Relaxed surfaces of Hf3ZrO (Cm)

Miller indices refer to the conventional cell with roughly a = 10.3 Å, b = 6.5 Å, c = 5.6 Å, beta = 90.1°. A slab's termination, or an adsorbate's site, needn't be the most stable one. Unless it was free, the lattice is the bulk crystal's, which may come from another functional.

A (100) slab with N added as an adsorbate (Hf24NO8Zr8), relaxed in r2SCAN with the first 20 atoms held:
41
Lattice="5.6246 6.4431 0 -5.6246 6.4431 0 0 0 23.9352" pbc="T T F"
O -3.728 6.443 6.568
O 1.897 6.443 6.568
Hf -2.876 4.846 7.517
Hf 2.748 4.846 7.517
Hf -5.565 6.443 7.536
Hf 0.059 6.443 7.536
Hf -2.876 8.04 7.517
Hf 2.748 8.04 7.517
Zr -0.049 3.222 7.627
Zr -0.049 9.665 7.627
O 1.906 3.222 8.728
O 1.906 9.665 8.728
Hf 0.938 1.616 10.043
Hf 0.938 4.827 10.043
Zr -1.829 6.443 10.037
Zr 3.796 6.443 10.037
Hf 0.938 8.059 10.043
Hf 0.938 11.27 10.043
Hf -1.883 3.222 10.058
Hf -1.883 9.665 10.058
O 1.892 3.222 11.384
O 1.888 9.665 11.381
Hf -0.006 3.222 12.628
Hf -2.875 4.827 12.645
Hf 2.751 8.059 12.645
Hf 2.723 4.824 12.656
Zr 5.611 6.43 12.71
Zr -0.013 6.457 12.71
Hf -2.9 8.062 12.656
Hf 0.033 9.665 12.655
O -3.724 6.426 13.88
O 1.901 6.461 13.88
Hf 3.728 6.397 15.11
Hf -1.896 6.491 15.109
Zr -1.786 9.665 15.052
Hf 0.991 1.543 15.212
Zr -1.961 3.221 15.167
Hf 0.991 4.902 15.213
Hf 0.951 8.06 15.17
Hf 0.953 11.271 15.17
N 0.011 3.222 15.734

A (100) slab with N added as an adsorbate (Hf24NO8Zr8), relaxed in r2SCAN with the first 20 atoms held:
41
Lattice="5.6246 6.4431 0 -5.6246 6.4431 0 0 0 23.9352" pbc="T T F"
O -3.728 6.443 6.568
O 1.897 6.443 6.568
Hf -2.876 4.846 7.517
Hf 2.748 4.846 7.517
Hf -5.565 6.443 7.536
Hf 0.059 6.443 7.536
Hf -2.876 8.04 7.517
Hf 2.748 8.04 7.517
Zr -0.049 3.222 7.627
Zr -0.049 9.665 7.627
O 1.906 3.222 8.728
O 1.906 9.665 8.728
Hf 0.938 1.616 10.043
Hf 0.938 4.827 10.043
Zr -1.829 6.443 10.037
Zr 3.796 6.443 10.037
Hf 0.938 8.059 10.043
Hf 0.938 11.27 10.043
Hf -1.883 3.222 10.058
Hf -1.883 9.665 10.058
O 1.888 3.222 11.385
O 1.878 9.665 11.385
Hf -2.886 4.832 12.641
Hf 2.738 8.054 12.641
Hf 0.019 3.222 12.659
Hf 2.745 4.819 12.655
Zr -0.01 6.432 12.704
Zr 5.614 6.454 12.703
Hf -2.88 8.067 12.655
Hf 0.001 9.665 12.687
O -3.724 6.444 13.882
O 1.901 6.442 13.882
Zr -1.867 3.221 15.028
Hf -1.874 6.425 15.082
Hf 3.752 6.461 15.081
Hf 0.969 8.067 15.145
Hf 0.97 11.261 15.144
Zr -1.904 9.664 15.241
Hf 1.047 1.613 15.262
Hf 1.047 4.829 15.262
N 1.827 3.221 16.157

A (100) slab with N added as an adsorbate (Hf24NO8Zr8), relaxed in r2SCAN with the first 20 atoms held:
41
Lattice="5.6246 6.4431 0 -5.6246 6.4431 0 0 0 23.9352" pbc="T T F"
O -3.728 6.443 6.568
O 1.897 6.443 6.568
Hf -2.876 4.846 7.517
Hf 2.748 4.846 7.517
Hf -5.565 6.443 7.536
Hf 0.059 6.443 7.536
Hf -2.876 8.04 7.517
Hf 2.748 8.04 7.517
Zr -0.049 3.222 7.627
Zr -0.049 9.665 7.627
O 1.906 3.222 8.728
O 1.906 9.665 8.728
Hf 0.938 1.616 10.043
Hf 0.938 4.827 10.043
Zr -1.829 6.443 10.037
Zr 3.796 6.443 10.037
Hf 0.938 8.059 10.043
Hf 0.938 11.27 10.043
Hf -1.883 3.222 10.058
Hf -1.883 9.665 10.058
O 1.887 3.238 11.387
O 1.887 9.648 11.387
Hf -2.911 4.828 12.643
Zr 5.575 6.443 12.607
Hf -2.911 8.058 12.643
Hf 0.01 3.228 12.689
Hf 2.745 4.838 12.672
Zr -0.023 6.443 12.7
Hf 2.745 8.048 12.672
Hf 0.01 9.658 12.689
O -3.775 6.443 13.885
O 1.879 6.443 13.89
Zr -1.9 3.275 15.066
Hf -1.84 6.443 15.07
Zr -1.9 9.611 15.066
Hf 0.99 1.604 15.217
Hf 0.954 4.852 15.181
Hf 3.673 6.443 15.237
Hf 0.954 8.035 15.181
Hf 0.99 11.282 15.217
N 5.563 6.443 15.952

A (001) slab with Cl added as an adsorbate (ClHf24O8Zr8), relaxed in r2SCAN with the first 22 atoms held:
41
Lattice="6.0555 0 0 -0.8001 10.9113 0 0 0 26.237" pbc="T T F"
O 3.476 2.184 6.49
O 0.048 7.639 6.49
Hf 5.191 1.337 7.193
Hf 3.457 4.097 7.194
Hf 1.763 6.793 7.193
Hf 0.029 9.552 7.194
Hf 2.146 1.348 7.947
Hf 4.774 6.804 7.947
Zr 0.424 4.071 8.224
Zr 3.052 9.527 8.224
Hf 0.006 0.004 9.968
Zr 4.308 2.707 9.956
Hf 2.633 5.459 9.968
Zr 0.88 8.162 9.956
Hf 1.305 2.716 10.907
Hf 5.641 5.453 10.907
Hf 3.933 8.172 10.907
Hf 2.213 10.909 10.907
O 1.03 0.647 11.862
O 3.273 2.056 11.875
O 3.657 6.103 11.862
O -0.155 7.512 11.875
Hf 5.182 1.362 12.732
Hf 3.472 4.08 12.734
Hf 1.756 6.82 12.733
Hf 0.053 9.53 12.73
Hf 2.166 1.348 13.692
Hf 4.788 6.821 13.689
Zr 0.481 4.122 13.751
Zr 3.14 9.563 13.856
Zr 4.284 2.675 15.454
Zr 0.84 8.177 15.475
Hf 2.615 5.447 15.702
Hf 6.051 0.015 15.753
Hf 1.302 2.746 16.438
Hf -0.378 5.44 16.442
Hf 2.989 0.054 16.599
Hf 3.96 8.157 16.612
O 1.272 0.862 17.243
O 3.936 6.234 17.172
Cl 3.905 10.088 18.265

A (001) slab with Cl added as an adsorbate (ClHf24O8Zr8), relaxed in r2SCAN with the first 22 atoms held:
41
Lattice="6.0555 0 0 -0.8001 10.9113 0 0 0 26.237" pbc="T T F"
O 1.293 0.813 6.536
O 3.92 6.269 6.536
Hf 1.286 2.718 7.248
Hf 5.633 5.437 7.247
Hf 3.914 8.173 7.248
Hf 2.206 10.892 7.247
Hf 2.607 5.444 8.02
Hf 5.234 10.899 8.02
Zr 4.282 2.692 8.264
Zr 0.855 8.148 8.264
Hf 2.148 1.349 10.027
Zr 0.451 4.088 9.973
Hf 4.775 6.805 10.027
Zr 3.079 9.544 9.973
Hf 5.18 1.352 11.025
Hf 3.466 4.08 11.025
Hf 1.752 6.808 11.025
Hf 0.039 9.536 11.025
O 1.03 0.647 11.875
O 3.273 2.056 11.862
O 3.657 6.103 11.875
O -0.155 7.512 11.862
Hf 1.302 2.72 12.836
Hf 5.634 5.453 12.846
Hf 2.231 10.899 12.832
Hf 3.936 8.174 12.852
Zr 4.314 2.7 13.744
Zr 0.888 8.169 13.736
Hf 0.063 0.019 13.837
Hf 2.641 5.48 13.779
Zr 0.405 4.038 15.502
Zr 3.019 9.547 15.524
Hf 2.136 1.367 15.807
Hf 4.771 6.792 15.757
Hf 3.455 4.115 16.494
Hf 1.799 6.788 16.495
Hf 5.141 1.398 16.64
Hf 0.056 9.513 16.645
O 0.049 7.594 17.209
O 3.436 2.219 17.284
Cl 0.809 0.528 18.299

A (100) slab with Cl added as an adsorbate (ClHf24O8Zr8), relaxed in r2SCAN with the first 20 atoms held:
41
Lattice="5.6246 6.4431 0 -5.6246 6.4431 0 0 0 23.9352" pbc="T T F"
O -3.728 6.443 6.568
O 1.897 6.443 6.568
Hf -2.876 4.846 7.517
Hf 2.748 4.846 7.517
Hf -5.565 6.443 7.536
Hf 0.059 6.443 7.536
Hf -2.876 8.04 7.517
Hf 2.748 8.04 7.517
Zr -0.049 3.222 7.627
Zr -0.049 9.665 7.627
O 1.906 3.222 8.728
O 1.906 9.665 8.728
Hf 0.938 1.616 10.043
Hf 0.938 4.827 10.043
Zr -1.829 6.443 10.037
Zr 3.796 6.443 10.037
Hf 0.938 8.059 10.043
Hf 0.938 11.27 10.043
Hf -1.883 3.222 10.058
Hf -1.883 9.665 10.058
O 1.873 3.221 11.394
O 1.89 9.665 11.382
Hf -2.876 4.831 12.65
Hf 2.749 8.055 12.65
Hf 0.014 3.221 12.726
Hf 2.73 4.829 12.655
Zr 5.604 6.423 12.701
Zr -0.021 6.463 12.702
Hf -2.895 8.057 12.655
Hf 0.035 9.665 12.656
O -3.72 6.439 13.896
O 1.905 6.447 13.896
Zr -1.818 9.665 15.033
Zr -1.858 3.221 15.142
Hf 3.734 6.425 15.107
Hf -1.891 6.461 15.107
Hf 0.932 8.071 15.147
Hf 0.932 11.258 15.147
Hf 0.912 1.526 15.194
Hf 0.913 4.916 15.194
Cl 0.244 3.221 17.01

A (100) slab with Cl added as an adsorbate (ClHf24O8Zr8), relaxed in r2SCAN with the first 20 atoms held:
41
Lattice="5.6246 6.4431 0 -5.6246 6.4431 0 0 0 23.9352" pbc="T T F"
O -3.728 6.443 6.568
O 1.897 6.443 6.568
Hf -2.876 4.846 7.517
Hf 2.748 4.846 7.517
Hf -5.565 6.443 7.536
Hf 0.059 6.443 7.536
Hf -2.876 8.04 7.517
Hf 2.748 8.04 7.517
Zr -0.049 3.222 7.627
Zr -0.049 9.665 7.627
O 1.906 3.222 8.728
O 1.906 9.665 8.728
Hf 0.938 1.616 10.043
Hf 0.938 4.827 10.043
Zr -1.829 6.443 10.037
Zr 3.796 6.443 10.037
Hf 0.938 8.059 10.043
Hf 0.938 11.27 10.043
Hf -1.883 3.222 10.058
Hf -1.883 9.665 10.058
O 1.887 3.207 11.387
O 1.887 9.679 11.387
Hf 0.009 3.224 12.643
Hf 2.721 4.827 12.648
Hf 2.721 8.059 12.648
Hf 0.009 9.662 12.643
Hf -2.898 4.837 12.698
Zr -0.028 6.443 12.677
Hf -2.898 8.05 12.698
Zr 5.588 6.443 12.762
O 1.873 6.443 13.873
O -3.727 6.443 13.966
Hf 0.89 1.707 15.146
Zr -1.823 3.178 15.064
Hf 0.891 4.84 15.139
Hf 3.679 6.443 15.092
Hf 0.891 8.046 15.139
Zr -1.823 9.708 15.064
Hf 0.89 11.179 15.146
Hf -1.812 6.443 15.152
Cl -3.755 6.443 16.945

A (100) slab with Cl added as an adsorbate (ClHf24O8Zr8), relaxed in r2SCAN with the first 20 atoms held:
41
Lattice="5.6246 6.4431 0 -5.6246 6.4431 0 0 0 23.9352" pbc="T T F"
O -3.728 6.443 6.568
O 1.897 6.443 6.568
Hf -2.876 4.846 7.517
Hf 2.748 4.846 7.517
Hf -5.565 6.443 7.536
Hf 0.059 6.443 7.536
Hf -2.876 8.04 7.517
Hf 2.748 8.04 7.517
Zr -0.049 3.222 7.627
Zr -0.049 9.665 7.627
O 1.906 3.222 8.728
O 1.906 9.665 8.728
Hf 0.938 1.616 10.043
Hf 0.938 4.827 10.043
Zr -1.829 6.443 10.037
Zr 3.796 6.443 10.037
Hf 0.938 8.059 10.043
Hf 0.938 11.27 10.043
Hf -1.883 3.222 10.058
Hf -1.883 9.665 10.058
O 1.88 3.221 11.398
O 1.89 9.665 11.381
Hf -2.894 4.836 12.65
Hf 0.038 3.222 12.737
Hf 2.747 4.822 12.673
Zr -0.025 6.434 12.691
Zr 5.6 6.452 12.691
Hf 2.73 8.05 12.65
Hf -2.878 8.064 12.673
Hf 0.011 9.665 12.654
O -3.728 6.443 13.89
O 1.896 6.443 13.89
Zr -1.912 3.222 15.059
Hf -1.869 6.397 15.1
Hf 3.755 6.491 15.1
Hf 0.9 8.082 15.136
Zr -1.824 9.666 15.098
Hf 0.9 11.246 15.136
Hf 0.949 1.506 15.195
Hf 0.949 4.935 15.194
Cl 1.622 3.221 16.965

A (100) slab with CO added as an adsorbate (CHf12O5Zr4), relaxed in RPBE with the first 11 atoms held:
22
Lattice="5.6743 0 0 0 6.5205 0 0 0 24.0451" pbc="T T F"
O 1.922 0 6.569
Hf 2.787 1.611 7.54
Hf 2.787 4.909 7.54
Hf 0.06 0 7.565
Zr 5.624 3.26 7.651
O 1.924 3.26 8.753
Zr 3.819 0 10.086
Hf 0.936 1.631 10.089
Hf 3.783 3.26 10.102
Hf 0.936 4.889 10.089
O 1.912 3.26 11.443
Hf 2.781 1.617 12.718
Hf 0.018 3.278 12.723
Hf 2.806 4.882 12.707
Zr 5.654 0.033 12.8
O 1.938 0.006 13.974
Zr 3.727 3.207 15.204
Hf 0.957 1.658 15.328
Hf 1.003 4.995 15.27
Hf 3.748 6.459 15.258
C 0.017 3.258 16.304
O 5.014 4.429 16.61

A (100) slab with CO added as an adsorbate (CHf12O5Zr4), relaxed in RPBE with the first 11 atoms held:
22
Lattice="5.6743 0 0 0 6.5205 0 0 0 24.0451" pbc="T T F"
O 1.922 0 6.569
Hf 2.787 1.611 7.54
Hf 2.787 4.909 7.54
Hf 0.06 0 7.565
Zr 5.624 3.26 7.651
O 1.924 3.26 8.753
Zr 3.819 0 10.086
Hf 0.936 1.631 10.089
Hf 3.783 3.26 10.102
Hf 0.936 4.889 10.089
O 1.912 3.26 11.443
Zr 5.649 0.023 12.695
Hf 2.794 1.621 12.71
Hf 5.657 3.282 12.766
Hf 2.761 4.85 12.758
O 1.882 6.516 13.959
Hf 1.013 1.686 15.233
Zr 3.787 3.185 15.278
Hf 3.742 6.506 15.252
Hf 0.919 5.039 15.394
C 5.654 0.1 16.416
O 4.928 1.304 16.584

A (001) slab with OH added as an adsorbate (HHf24O9Zr8), relaxed in r2SCAN with the first 22 atoms held:
42
Lattice="6.0555 0 0 -0.8001 10.9113 0 0 0 26.237" pbc="T T F"
O 3.476 2.184 6.49
O 0.048 7.639 6.49
Hf 5.191 1.337 7.193
Hf 3.457 4.097 7.194
Hf 1.763 6.793 7.193
Hf 0.029 9.552 7.194
Hf 2.146 1.348 7.947
Hf 4.774 6.804 7.947
Zr 0.424 4.071 8.224
Zr 3.052 9.527 8.224
Hf 0.006 0.004 9.968
Zr 4.308 2.707 9.956
Hf 2.633 5.459 9.968
Zr 0.88 8.162 9.956
Hf 1.305 2.716 10.907
Hf 5.641 5.453 10.907
Hf 3.933 8.172 10.907
Hf 2.213 10.909 10.907
O 1.03 0.647 11.862
O 3.273 2.056 11.875
O 3.657 6.103 11.862
O -0.155 7.512 11.875
Hf 5.182 1.36 12.733
Hf 3.476 4.077 12.73
Hf 1.756 6.82 12.736
Hf 0.045 9.535 12.734
Hf 2.16 1.363 13.688
Hf 4.788 6.802 13.693
Zr 0.502 4.104 13.792
Zr 3.111 9.575 13.757
Zr 4.29 2.729 15.469
Zr 0.846 8.15 15.465
Hf 2.603 5.468 15.744
Hf 5.238 10.909 15.727
Hf 3.903 8.18 16.46
Hf 2.238 10.906 16.453
Hf 1.342 2.731 16.578
Hf 5.612 5.502 16.592
O 1.315 0.82 17.19
O 3.898 6.294 17.295
O 1.303 4.656 17.588
H 1.771 4.961 18.374

A (001) slab with OH added as an adsorbate (HHf24O9Zr8), relaxed in r2SCAN with the first 22 atoms held:
42
Lattice="6.0555 0 0 -0.8001 10.9113 0 0 0 26.237" pbc="T T F"
O 1.293 0.813 6.536
O 3.92 6.269 6.536
Hf 1.286 2.718 7.248
Hf 5.633 5.437 7.247
Hf 3.914 8.173 7.248
Hf 2.206 10.892 7.247
Hf 2.607 5.444 8.02
Hf 5.234 10.899 8.02
Zr 4.282 2.692 8.264
Zr 0.855 8.148 8.264
Hf 2.148 1.349 10.027
Zr 0.451 4.088 9.973
Hf 4.775 6.805 10.027
Zr 3.079 9.544 9.973
Hf 5.18 1.352 11.025
Hf 3.466 4.08 11.025
Hf 1.752 6.808 11.025
Hf 0.039 9.536 11.025
O 1.03 0.647 11.875
O 3.273 2.056 11.862
O 3.657 6.103 11.875
O -0.155 7.512 11.862
Hf 1.3 2.726 12.832
Hf 5.635 5.453 12.849
Hf 2.229 10.898 12.825
Hf 3.938 8.17 12.858
Zr 0.89 8.166 13.736
Hf 0.052 0.018 13.811
Zr 4.305 2.694 13.75
Hf 2.645 5.476 13.783
Zr 0.394 4.047 15.508
Zr 3.031 9.556 15.52
Hf 2.118 1.364 15.804
Hf 4.762 6.795 15.781
Hf 3.419 4.088 16.517
Hf 1.779 6.787 16.502
Hf 5.125 1.388 16.645
Hf 0.059 9.537 16.622
O 0.05 7.623 17.222
O 3.412 2.193 17.339
O 0.827 0.554 17.631
H 1.293 0.839 18.426

A (100) slab with OH added as an adsorbate (HHf24O9Zr8), relaxed in r2SCAN with the first 20 atoms held:
42
Lattice="5.6246 6.4431 0 -5.6246 6.4431 0 0 0 23.9352" pbc="T T F"
O -3.728 6.443 6.568
O 1.897 6.443 6.568
Hf -2.876 4.846 7.517
Hf 2.748 4.846 7.517
Hf -5.565 6.443 7.536
Hf 0.059 6.443 7.536
Hf -2.876 8.04 7.517
Hf 2.748 8.04 7.517
Zr -0.049 3.222 7.627
Zr -0.049 9.665 7.627
O 1.906 3.222 8.728
O 1.906 9.665 8.728
Hf 0.938 1.616 10.043
Hf 0.938 4.827 10.043
Zr -1.829 6.443 10.037
Zr 3.796 6.443 10.037
Hf 0.938 8.059 10.043
Hf 0.938 11.27 10.043
Hf -1.883 3.222 10.058
Hf -1.883 9.665 10.058
O 1.887 3.211 11.387
O 1.887 9.675 11.387
Hf 0.012 3.221 12.656
Hf -2.893 4.829 12.69
Hf 2.717 4.829 12.655
Zr -0.027 6.443 12.693
Zr 5.582 6.443 12.748
Hf -2.893 8.057 12.689
Hf 2.717 8.057 12.655
Hf 0.012 9.666 12.655
O -3.73 6.443 13.914
O 1.87 6.443 13.891
Zr -1.824 3.179 15.069
Hf 0.891 4.827 15.148
Hf 3.69 6.444 15.089
Hf 0.891 8.06 15.148
Zr -1.824 9.707 15.069
Hf 0.926 1.655 15.159
Hf -1.857 6.443 15.159
Hf 0.925 11.232 15.159
O -3.757 6.443 16.385
H -3.771 6.443 17.35

A (100) slab with OH added as an adsorbate (HHf24O9Zr8), relaxed in r2SCAN with the first 20 atoms held:
42
Lattice="5.6246 6.4431 0 -5.6246 6.4431 0 0 0 23.9352" pbc="T T F"
O -3.728 6.443 6.568
O 1.897 6.443 6.568
Hf -2.876 4.846 7.517
Hf 2.748 4.846 7.517
Hf -5.565 6.443 7.536
Hf 0.059 6.443 7.536
Hf -2.876 8.04 7.517
Hf 2.748 8.04 7.517
Zr -0.049 3.222 7.627
Zr -0.049 9.665 7.627
O 1.906 3.222 8.728
O 1.906 9.665 8.728
Hf 0.938 1.616 10.043
Hf 0.938 4.827 10.043
Zr -1.829 6.443 10.037
Zr 3.796 6.443 10.037
Hf 0.938 8.059 10.043
Hf 0.938 11.27 10.043
Hf -1.883 3.222 10.058
Hf -1.883 9.665 10.058
O 1.878 3.222 11.388
O 1.894 9.665 11.385
Hf 0.002 3.222 12.679
Hf -2.88 4.838 12.66
Hf 2.724 4.826 12.662
Zr 5.595 6.42 12.708
Zr -0.029 6.466 12.709
Hf 2.745 8.048 12.66
Hf -2.9 8.06 12.662
Hf 0.045 9.665 12.664
O -3.732 6.449 13.907
O 1.892 6.437 13.907
Zr -1.789 9.665 15.04
Zr -1.847 3.222 15.109
Hf 3.717 6.395 15.121
Hf -1.908 6.492 15.121
Hf 0.887 1.589 15.171
Hf 0.888 4.854 15.171
Hf 0.929 8.049 15.164
Hf 0.929 11.281 15.164
O 0.189 3.221 16.439
H 0.197 3.221 17.403
